Relaxed structures from a DFT study of a Si dangling bond (backed by two N and one O) near the interface of Si4O5N2 on Si(001)

They can include metastable forms and reference structures, such as a clean host or a free molecule. Learned potentials proposed many of the starting structures, and made any amorphous part.

A periodic cell (H5N22O54Si154, charge +1), relaxed in HSE06:
235
Lattice="11.5491 0 0 0 11.5491 0 -0.5436 -0.5228 28.8671" pbc="T T T"
O 10.918 7.302 0.169
O 3.298 11.326 0.323
O 0.391 11.362 0.309
Si 10.3 11.43 0.514
Si 9.296 3.84 0.571
O 5.145 6.039 0.596
Si 4.938 11.264 0.619
Si 2.203 3.566 0.663
Si 4.571 7.549 0.664
Si 5.186 3.296 0.82
Si 9.476 7.459 1.009
Si 2.274 7.589 1.036
Si 1.844 11.357 1.124
Si 9.568 1.796 1.826
O 5.569 8.088 1.83
Si 5.466 5.247 2.037
Si 1.804 5.526 2.04
Si 9.558 9.589 1.971
Si 5.484 1.468 2.129
Si 1.847 1.831 2.238
Si 9.378 5.52 2.226
Si 5.539 9.675 2.284
Si 1.817 9.431 2.386
Si 7.585 1.723 3.264
Si 11.361 1.864 3.419
Si 7.39 5.605 3.418
Si 11.404 5.558 3.431
Si 7.619 9.658 3.393
Si 3.655 5.565 3.517
Si 11.341 9.459 3.524
Si 3.704 1.728 3.636
Si 3.694 9.571 3.737
Si 7.499 3.651 4.736
Si 7.501 7.612 4.705
Si 7.586 -0.062 4.822
Si 11.358 7.498 4.815
Si 11.368 11.453 4.788
Si 3.707 3.688 4.921
Si 11.382 3.706 4.866
Si 3.704 7.519 4.878
Si 3.649 11.45 5.055
Si 9.409 7.532 6.137
Si 9.482 -0.103 6.194
Si 1.752 3.685 6.24
Si 5.651 3.673 6.222
Si 9.416 3.701 6.165
Si 1.739 7.535 6.188
Si 5.647 7.558 6.188
Si 5.665 11.427 6.225
Si 1.673 -0.112 6.255
Si 9.423 5.63 7.542
Si 1.714 9.476 7.535
Si 9.449 9.479 7.509
Si 1.73 1.782 7.614
Si 5.633 1.767 7.598
Si 9.459 1.794 7.573
Si 1.751 5.63 7.58
Si 5.655 5.628 7.555
Si 5.625 9.483 7.555
Si 3.685 1.752 8.921
Si 7.544 1.758 8.947
Si 3.704 5.634 8.916
Si 11.359 5.632 8.927
Si 3.654 9.496 8.869
Si 7.546 9.49 8.912
Si 11.362 9.486 8.903
Si 11.37 1.779 8.959
Si 7.541 5.631 8.953
Si -0.168 -0.162 10.312
Si 3.666 -0.169 10.283
Si 7.533 -0.161 10.323
Si -0.168 3.695 10.294
Si 3.692 3.677 10.258
Si 7.532 3.681 10.278
Si -0.168 7.588 10.272
Si 3.667 7.598 10.252
Si 7.541 7.584 10.284
Si 9.446 3.641 11.622
Si 1.779 3.659 11.633
Si 5.605 3.683 11.625
Si 9.473 7.608 11.634
Si 5.589 7.662 11.607
Si 1.77 -0.173 11.685
Si 5.572 -0.163 11.661
Si 9.466 -0.157 11.686
Si 1.755 7.561 11.652
Si 9.493 5.613 12.842
Si 5.542 5.693 12.838
Si 5.571 1.756 13.013
Si 1.764 5.587 12.957
Si 1.754 1.755 13.055
Si 9.454 1.756 13.063
Si 1.811 9.462 13.08
Si 5.623 9.523 13.111
Si 9.46 9.496 13.083
Si 7.52 5.774 14.029
Si -0.2 5.438 14.25
Si 3.702 5.67 14.301
Si -0.168 1.709 14.444
Si 7.484 1.72 14.382
Si 3.682 1.813 14.431
Si -0.139 9.417 14.408
Si 3.721 9.451 14.526
Si 7.561 9.62 14.518
Si 7.336 3.86 15.275
Si -0.114 7.358 15.536
Si 7.536 7.536 15.582
Si 3.617 3.806 15.74
Si -0.162 -0.236 15.819
Si 3.746 -0.101 15.811
Si -0.252 3.614 15.835
Si 3.746 7.463 15.866
Si 7.626 -0.018 16.065
Si 9.074 3.857 16.735
Si 5.628 4.439 16.785
Si 9.49 7.067 16.767
Si 5.79 6.787 16.941
Si 1.703 6.871 16.927
Si 1.774 0.195 17.035
H 1.753 1.694 17.054
Si 1.717 4.37 17.065
Si 5.572 -0.056 17.322
N 9.293 5.417 17.422
Si 9.692 -0.037 17.471
O 8.292 2.738 17.748
O 1.412 7.829 18.241
O 6.024 3.923 18.34
O 5.304 10.127 18.252
N 9.76 7.63 18.408
O 10.26 1.121 18.535
N 5.639 1.32 18.479
O 6.284 6.964 18.504
O 9.47 10.241 18.46
Si 6.906 2.589 18.587
O 2.006 3.709 18.569
Si 9.696 6.008 18.951
Si 1.844 -0.057 19.373
Si 9.377 8.936 19.404
O 11.126 5.452 19.48
O 3.411 8.669 19.636
Si 4.418 9.932 19.613
Si 1.802 8.37 19.7
N 3.546 -0.105 19.765
Si 4.548 1.275 19.823
Si 7.136 7.059 19.879
Si 10.877 1.325 20.033
N 1.062 1.493 19.975
Si 1.874 3.063 20.04
N 7.79 8.668 20.005
N 1.172 9.991 20.044
O 7.452 2.315 20.083
N 8.483 5.929 20.131
N 3.469 2.545 20.62
O 1.345 7.112 20.698
O 10.357 9.031 20.747
O 7.556 -0.31 20.814
Si 0.428 5.725 20.835
O 10.602 0.001 20.901
O 10.188 2.512 20.903
H 6.139 6.841 20.931
O 5.421 9.734 20.859
O 1.318 4.31 20.99
Si 7.028 9.727 21.085
Si 7.159 1.194 21.215
Si -0.12 10.192 21.164
N 5.453 1.264 21.376
Si 9.011 5.66 21.739
N 10.74 5.89 22.043
Si 4.199 2.081 22.057
O 8.645 4.158 22.221
Si 9.314 2.697 22.277
O 8.065 1.658 22.45
O 8.079 6.692 22.561
O 7.339 9.269 22.611
O 0.519 10.377 22.65
Si 7.226 7.818 23.33
O 5.638 7.447 23.363
O 3.846 2.07 23.58
O 10.219 2.466 23.578
Si 10.948 6.182 23.735
H 1.122 4.639 23.793
O 10.803 7.76 24.093
Si 0.995 10.892 24.131
O 2.515 -0.032 24.225
N 0.846 5.464 24.307
O 3.233 8.095 24.325
H 7.124 4.352 24.384
O 9.628 5.553 24.452
O 0.074 0.564 24.627
Si 4.712 7.524 24.689
Si 3.553 1.018 24.901
N 7.824 7.759 24.928
Si 10.506 1.675 24.96
N 0.889 9.5 25.107
N 7.115 4.966 25.183
Si 8.382 6.106 25.331
O 4.906 0.283 25.364
O 4.615 6.039 25.367
Si 10.915 8.771 25.363
Si 2.2 8.503 25.527
O 9.793 9.923 25.459
O 9.222 0.924 25.593
N 5.372 8.634 25.822
O 11.018 2.786 25.995
Si 1.338 5.553 25.962
Si 7.051 8.845 26.043
N 7.267 10.569 26.018
O 3.031 1.97 26.081
Si 5.739 5.161 26.178
O 1.806 7.08 26.189
Si 8.899 11.029 26.258
O 2.467 4.466 26.369
Si 5.915 -0.073 26.634
O 2.955 9.388 26.632
O 10.909 7.928 26.733
N 5.091 3.686 26.783
N 8.88 6.19 26.946
Si 3.399 3.3 27.006
N 0.003 5.264 27.013
Si 4.442 9.111 27.174
O 6.451 1.317 27.258
Si -0.398 3.627 27.366
O 6.305 6.048 27.421
Si 10.469 6.529 27.437
O 7.446 8.399 27.555
O 9.215 11.034 27.848
Si 6.067 2.76 27.925
N 5.076 10.561 27.859
Si 7.634 6.817 27.955
O 0.713 2.849 28.222
O 4.353 7.907 28.225
O 9.874 3.605 28.314
O 7.428 3.421 28.48
H 1.221 7.29 28.541
N 3.186 2.988 28.71

A periodic cell (H5N22O54Si154, net moment 1 μB), relaxed in HSE06:
235
Lattice="11.5491 0 0 0 11.5491 0 -0.5436 -0.5228 28.8671" pbc="T T T"
O 10.913 7.28 0.162
O 3.296 11.32 0.329
O 0.388 11.356 0.315
Si 10.296 11.423 0.507
Si 2.208 3.554 0.65
Si 9.291 3.831 0.566
O 5.14 6.032 0.599
Si 4.939 11.256 0.607
Si 4.571 7.544 0.664
Si 5.18 3.284 0.801
Si 9.471 7.445 0.998
Si 2.273 7.584 1.032
Si 1.842 11.352 1.125
Si 9.565 1.79 1.824
O 5.555 8.078 1.846
Si 5.459 5.231 2.032
Si 1.805 5.518 2.033
Si 9.556 9.578 1.963
Si 5.481 1.462 2.122
Si 1.847 1.828 2.236
Si 9.374 5.511 2.223
Si 5.535 9.671 2.28
Si 1.816 9.424 2.385
Si 7.58 1.719 3.261
Si 11.36 1.861 3.416
Si 7.385 5.598 3.415
Si 11.403 5.553 3.424
Si 7.617 9.652 3.388
Si 3.652 5.56 3.516
Si 11.337 9.454 3.52
Si 3.705 1.723 3.633
Si 3.692 9.57 3.738
Si 7.496 3.646 4.736
Si 7.497 7.607 4.702
Si 7.583 -0.067 4.818
Si 11.356 7.493 4.812
Si 11.365 11.449 4.785
Si 3.704 3.685 4.921
Si 11.38 3.703 4.864
Si 3.702 7.517 4.876
Si 3.646 11.448 5.055
Si 9.407 7.529 6.136
Si 9.478 -0.105 6.193
Si 1.748 3.684 6.241
Si 5.647 3.671 6.223
Si 9.414 3.7 6.166
Si 1.736 7.534 6.187
Si 5.644 7.557 6.188
Si 5.662 11.426 6.225
Si 1.669 -0.113 6.255
Si 9.421 5.629 7.545
Si 1.71 9.476 7.535
Si 9.446 9.478 7.51
Si 1.725 1.781 7.616
Si 5.63 1.765 7.599
Si 9.456 1.792 7.574
Si 1.747 5.63 7.582
Si 5.652 5.628 7.558
Si 5.622 9.482 7.556
Si 3.682 1.753 8.924
Si 7.54 1.759 8.95
Si 3.701 5.636 8.92
Si 11.356 5.634 8.932
Si 3.65 9.499 8.871
Si 7.543 9.492 8.914
Si 11.359 9.487 8.905
Si 11.367 1.78 8.963
Si 7.538 5.633 8.957
Si -0.171 -0.161 10.318
Si 3.663 -0.167 10.288
Si 7.529 -0.159 10.327
Si -0.171 3.697 10.3
Si 3.688 3.678 10.262
Si 7.528 3.682 10.282
Si -0.17 7.592 10.278
Si 3.663 7.602 10.256
Si 7.537 7.588 10.288
Si 9.443 3.644 11.628
Si 1.777 3.661 11.639
Si 5.601 3.685 11.63
Si 9.468 7.617 11.639
Si 5.584 7.669 11.612
Si 1.768 -0.169 11.693
Si 5.568 -0.158 11.668
Si 9.461 -0.153 11.692
Si 1.753 7.567 11.661
Si 9.487 5.62 12.843
Si 5.535 5.699 12.839
Si 5.568 1.761 13.022
Si 1.761 5.592 12.964
Si 1.755 1.758 13.065
Si 9.45 1.759 13.071
Si 1.809 9.467 13.092
Si 5.62 9.528 13.121
Si 9.453 9.503 13.094
Si 7.513 5.783 14.027
Si -0.207 5.446 14.251
Si 3.7 5.672 14.31
Si 7.481 1.724 14.393
Si 3.682 1.815 14.447
Si -0.144 9.43 14.418
Si -0.169 1.712 14.452
Si 3.721 9.465 14.541
Si 7.555 9.636 14.535
Si 7.328 3.871 15.273
Si -0.122 7.366 15.539
Si 7.526 7.542 15.583
Si -0.155 -0.226 15.835
Si 3.753 -0.092 15.838
Si -0.262 3.624 15.834
Si 3.614 3.812 15.752
Si 3.742 7.468 15.871
Si 7.614 -0.002 16.09
Si 9.061 3.858 16.737
Si 5.63 4.438 16.799
Si 9.479 7.07 16.769
Si 5.785 6.789 16.95
Si 1.695 6.881 16.931
H 1.753 1.698 17.045
Si 1.78 0.199 17.061
Si 1.702 4.378 17.069
Si 5.565 -0.028 17.38
N 9.287 5.42 17.423
Si 9.693 -0.018 17.483
O 8.275 2.722 17.713
O 1.409 7.844 18.239
O 6.048 3.925 18.337
O 5.303 10.129 18.267
N 9.748 7.64 18.403
O 10.273 1.135 18.537
N 5.629 1.322 18.526
O 6.289 6.973 18.505
O 9.467 10.251 18.455
Si 6.903 2.57 18.602
O 1.959 3.727 18.561
Si 9.693 6.017 18.952
Si 1.868 -0.037 19.408
Si 9.371 8.948 19.405
O 11.126 5.469 19.472
O 3.412 8.675 19.633
Si 4.416 9.947 19.636
Si 1.804 8.384 19.702
N 3.556 -0.102 19.792
Si 4.53 1.31 19.935
Si 7.135 7.073 19.886
Si 10.906 1.342 20.036
N 1.083 1.505 19.974
Si 1.936 3.074 20.048
N 7.788 8.68 20.011
N 1.174 10 20.047
O 7.53 2.308 20.062
N 8.482 5.94 20.132
N 3.509 2.597 20.579
O 1.342 7.123 20.693
O 10.355 9.041 20.741
O 7.539 -0.297 20.824
Si 0.438 5.725 20.827
O 10.616 0.014 20.898
O 10.225 2.532 20.906
H 6.139 6.849 20.935
O 5.419 9.712 20.875
O 1.334 4.329 20.983
Si 7.024 9.745 21.094
Si 7.142 1.223 21.217
Si -0.119 10.199 21.165
N 5.471 1.358 21.401
Si 9.015 5.657 21.734
N 10.744 5.892 22.035
Si 4.424 2.547 22.108
O 8.661 4.157 22.217
Si 9.33 2.694 22.268
O 8.097 1.652 22.439
O 8.081 6.682 22.567
O 7.348 9.265 22.616
O 0.502 10.352 22.66
Si 7.227 7.814 23.326
O 5.638 7.444 23.365
O 3.82 1.996 23.52
O 10.231 2.466 23.578
H 1.204 4.699 23.738
Si 10.948 6.169 23.726
O 10.786 7.746 24.092
Si 1.001 10.871 24.135
O 2.514 -0.094 24.26
H 7.076 4.387 24.339
N 0.843 5.455 24.304
O 3.226 8.081 24.332
O 9.633 5.539 24.455
O 0.065 0.537 24.63
Si 4.708 7.515 24.686
Si 3.571 1.019 24.81
Si 10.508 1.658 24.948
N 7.822 7.748 24.928
N 0.879 9.475 25.113
N 7.11 4.954 25.172
O 4.908 0.265 25.346
Si 8.378 6.092 25.319
O 4.61 6.032 25.369
Si 10.907 8.754 25.361
Si 2.191 8.484 25.534
O 9.785 9.905 25.468
O 9.218 0.913 25.586
N 5.369 8.622 25.824
O 11.013 2.76 26.001
Si 1.338 5.532 25.954
Si 7.049 8.836 26.039
N 7.264 10.556 26.02
O 3.053 1.938 26.051
Si 5.735 5.148 26.167
O 1.806 7.057 26.201
Si 8.893 11.021 26.251
O 2.461 4.441 26.363
Si 5.9 -0.078 26.607
O 10.901 7.909 26.732
O 2.945 9.357 26.651
N 5.091 3.675 26.776
N 8.873 6.169 26.94
Si 3.398 3.259 26.966
N 0 5.245 27.007
Si 4.44 9.102 27.172
O 6.449 1.301 27.255
Si -0.404 3.609 27.359
O 6.3 6.027 27.421
Si 10.463 6.507 27.427
O 7.443 8.383 27.553
O 9.213 11.032 27.846
Si 6.065 2.746 27.908
Si 7.629 6.801 27.943
N 5.072 10.555 27.853
O 0.697 2.831 28.232
O 4.372 7.906 28.238
O 9.869 3.599 28.313
O 7.421 3.407 28.482
H 1.212 7.288 28.541
N 3.182 2.966 28.689

A periodic cell (H5N22O54Si154, charge -1), relaxed in HSE06:
235
Lattice="11.5491 0 0 0 11.5491 0 -0.5436 -0.5228 28.8671" pbc="T T T"
O 10.905 7.258 0.147
O 0.387 11.347 0.319
O 3.296 11.313 0.336
Si 10.294 11.414 0.5
Si 2.212 3.544 0.64
Si 9.288 3.821 0.558
O 5.136 6.024 0.602
Si 4.941 11.245 0.6
Si 4.57 7.536 0.664
Si 5.175 3.272 0.785
Si 9.464 7.429 0.98
Si 2.271 7.577 1.028
Si 1.841 11.345 1.127
Si 9.564 1.781 1.82
O 5.541 8.065 1.861
Si 5.455 5.215 2.028
Si 1.807 5.509 2.027
Si 9.554 9.563 1.952
Si 5.479 1.455 2.115
Si 1.848 1.824 2.234
Si 9.372 5.502 2.217
Si 5.53 9.663 2.279
Si 1.815 9.416 2.385
Si 7.578 1.714 3.257
Si 11.359 1.856 3.412
Si 11.402 5.546 3.418
Si 7.383 5.589 3.41
Si 7.616 9.643 3.382
Si 3.65 5.554 3.514
Si 11.333 9.447 3.514
Si 3.706 1.718 3.63
Si 3.689 9.566 3.74
Si 7.495 3.64 4.734
Si 7.495 7.599 4.698
Si 7.582 -0.073 4.812
Si 11.354 7.488 4.808
Si 11.362 11.443 4.781
Si 3.702 3.679 4.92
Si 11.378 3.699 4.862
Si 3.7 7.511 4.875
Si 3.643 11.446 5.055
Si 9.405 7.526 6.134
Si 9.476 -0.108 6.191
Si 1.746 3.681 6.24
Si 5.646 3.668 6.222
Si 9.413 3.697 6.165
Si 1.734 7.53 6.186
Si 5.643 7.553 6.187
Si 5.661 11.422 6.222
Si 1.666 11.434 6.253
Si 9.419 5.627 7.545
Si 1.708 9.474 7.535
Si 9.444 9.476 7.509
Si 1.722 1.778 7.616
Si 5.628 1.763 7.598
Si 9.455 1.79 7.574
Si 1.746 5.628 7.582
Si 5.651 5.626 7.558
Si 5.62 9.48 7.555
Si 3.679 1.752 8.924
Si 7.539 1.759 8.95
Si 3.699 5.636 8.921
Si 11.355 5.634 8.934
Si 3.648 9.499 8.871
Si 7.54 9.492 8.914
Si 11.358 9.488 8.906
Si 11.364 1.779 8.965
Si 7.536 5.633 8.958
Si -0.173 -0.16 10.321
Si 3.661 -0.167 10.29
Si 7.527 -0.158 10.329
Si -0.172 3.697 10.302
Si 3.687 3.678 10.263
Si 7.527 3.683 10.284
Si -0.171 7.594 10.281
Si 3.661 7.604 10.257
Si 7.534 7.59 10.289
Si 9.441 3.646 11.63
Si 1.776 3.662 11.643
Si 5.599 3.686 11.632
Si 9.466 7.623 11.64
Si 5.581 7.673 11.614
Si 1.767 -0.166 11.697
Si 5.566 -0.155 11.671
Si 9.458 -0.149 11.694
Si 1.752 7.571 11.665
Si 9.483 5.626 12.841
Si 5.53 5.701 12.839
Si 5.567 1.765 13.028
Si 1.76 5.595 12.967
Si 1.757 1.762 13.072
Si 9.449 1.762 13.075
Si 1.81 9.472 13.099
Si 5.619 9.533 13.126
Si 9.45 9.509 13.1
Si 7.509 5.787 14.026
Si -0.212 5.455 14.249
Si 3.699 5.673 14.315
Si 7.48 1.726 14.399
Si -0.146 9.442 14.423
Si -0.169 1.715 14.456
Si 3.683 1.817 14.457
Si 7.553 9.647 14.543
Si 3.722 9.477 14.55
Si 7.322 3.877 15.271
Si -0.126 7.375 15.538
Si 7.52 7.547 15.58
Si -0.146 -0.217 15.847
Si -0.271 3.634 15.828
Si 3.612 3.816 15.764
Si 3.762 -0.084 15.855
Si 3.741 7.473 15.872
Si 7.607 0.009 16.105
Si 9.052 3.862 16.74
Si 5.634 4.438 16.811
Si 9.472 7.075 16.768
Si 1.691 6.892 16.933
H 1.759 1.705 17.029
Si 5.783 6.791 16.954
Si 1.79 0.207 17.078
Si 1.687 4.389 17.069
Si 5.564 -0.003 17.42
N 9.283 5.427 17.418
Si 9.697 -0.003 17.491
O 8.271 2.719 17.697
O 1.414 7.862 18.232
O 6.075 3.936 18.335
O 5.302 10.139 18.278
N 9.738 7.65 18.395
O 9.463 10.257 18.447
O 10.284 1.143 18.539
N 5.632 1.334 18.544
O 6.293 6.984 18.501
Si 6.905 2.562 18.617
O 1.899 3.746 18.551
Si 9.689 6.028 18.95
Si 1.889 -0.014 19.435
Si 9.366 8.958 19.404
O 11.125 5.489 19.459
O 3.415 8.688 19.631
Si 1.81 8.4 19.701
Si 4.417 9.969 19.656
N 3.566 -0.088 19.817
Si 7.132 7.082 19.891
Si 4.519 1.357 20.022
Si 10.927 1.354 20.04
N 1.096 1.515 19.973
N 7.787 8.687 20.012
N 1.178 10.012 20.046
O 7.576 2.3 20.054
Si 1.985 3.088 20.051
N 8.48 5.949 20.128
N 3.539 2.657 20.538
O 1.338 7.138 20.683
O 10.356 9.05 20.731
O 7.548 -0.293 20.825
Si 0.445 5.729 20.815
O 10.625 0.023 20.899
O 10.249 2.545 20.906
H 6.134 6.855 20.937
O 5.423 9.699 20.884
O 1.338 4.348 20.972
Si 7.027 9.759 21.099
Si 7.127 1.236 21.222
Si -0.115 10.206 21.162
N 5.485 1.395 21.426
Si 9.016 5.653 21.728
N 10.746 5.899 22.023
Si 4.588 2.822 22.211
O 8.68 4.155 22.213
Si 9.339 2.688 22.261
O 8.125 1.637 22.429
O 8.084 6.674 22.571
O 7.357 9.261 22.617
O 0.495 10.333 22.663
Si 7.227 7.811 23.319
O 5.637 7.447 23.366
O 3.825 1.93 23.475
O 10.241 2.462 23.576
H 1.313 4.804 23.68
Si 10.948 6.16 23.713
O 10.769 7.738 24.079
Si 1.006 10.852 24.136
O 2.513 -0.141 24.291
H 6.983 4.452 24.269
N 0.84 5.449 24.299
O 3.219 8.069 24.339
O 9.642 5.528 24.456
O 0.056 0.51 24.63
Si 4.703 7.505 24.682
Si 3.586 1.013 24.755
Si 10.508 1.641 24.934
N 7.821 7.738 24.924
N 7.097 4.943 25.148
N 0.872 9.452 25.118
O 4.904 0.238 25.35
Si 8.37 6.074 25.299
Si 10.898 8.737 25.35
O 4.601 6.028 25.375
Si 2.185 8.467 25.541
O 9.78 9.89 25.471
O 9.214 0.901 25.58
N 5.367 8.61 25.825
Si 1.339 5.515 25.945
O 3.065 1.91 26.04
O 11.012 2.73 26.005
Si 7.048 8.822 26.034
N 7.263 10.542 26.026
Si 5.728 5.134 26.15
O 1.81 7.038 26.216
Si 8.89 11.011 26.243
O 2.455 4.423 26.363
Si 5.893 -0.089 26.596
O 10.888 7.885 26.721
O 2.938 9.331 26.668
N 5.089 3.663 26.773
Si 3.398 3.23 26.937
N 8.86 6.14 26.927
N -0.006 5.226 26.994
Si 4.44 9.09 27.169
O 6.45 1.284 27.261
Si -0.408 3.592 27.349
O 6.293 6 27.419
Si 10.451 6.483 27.408
O 7.44 8.363 27.549
O 9.215 11.027 27.842
Si 6.061 2.734 27.894
Si 7.62 6.778 27.927
N 5.072 10.542 27.856
O 0.682 2.819 28.241
O 4.386 7.901 28.249
O 9.863 3.589 28.306
O 7.413 3.394 28.486
H 1.202 7.284 28.54
N 3.179 2.95 28.676
